Relaxed structures from a DFT study of the gas-phase ligand exchange Al(C2H5)3 + Si2H6 → AlH(C2H5)2 + CH3CH2SiH2SiH3

They can include metastable forms and fragments. Learned potentials proposed many of the starting structures.

A free molecule (2 C, 10 H and 2 Si atoms, singlet), relaxed in ωB97X-D3(BJ):
14
pbc="F F F"
C -0.458 1.776 -0.229
H -1.191 2.577 -0.416
H -0.113 1.411 -1.21
H 0.412 2.232 0.271
C -1.055 0.642 0.612
H -1.918 0.191 0.094
H -1.441 1.033 1.569
Si 0.185 -0.72 0.988
H -0.456 -1.803 1.787
H 1.314 -0.168 1.791
Si 1.039 -1.637 -0.979
H -0.071 -2.114 -1.849
H 1.822 -0.629 -1.745
H 1.931 -2.791 -0.683

The products' complex (1 Al, 6 C, 21 H and 2 Si atoms, singlet), relaxed in ωB97X-D3(BJ):
30
pbc="F F F"
Al -1.406 0.327 0.75
C 1.737 -1.195 -1.424
H 2.196 -2.157 -1.711
H 0.883 -1.049 -2.106
C 2.748 -0.05 -1.563
H 3.62 -0.204 -0.908
H 2.298 0.918 -1.288
H 3.119 0.04 -2.597
C -1.036 2.073 1.569
H -1.993 2.625 1.642
H -0.411 2.678 0.886
C -0.381 1.987 2.955
H 0.595 1.472 2.912
H -0.2 2.978 3.407
H -1.006 1.416 3.662
C -1.779 0.188 -1.178
H -1.483 -0.8 -1.572
H -2.879 0.211 -1.301
C -1.142 1.312 -2.01
H -1.372 1.234 -3.087
H -0.042 1.317 -1.915
H -1.485 2.305 -1.675
Si 1.078 -1.384 0.316
H -1.834 -0.879 1.712
H 0.508 -0.036 0.708
H 2.198 -1.526 1.287
Si -0.425 -3.139 0.601
H -0.712 -3.368 2.037
H 0.281 -4.342 0.066
H -1.674 -2.954 -0.174
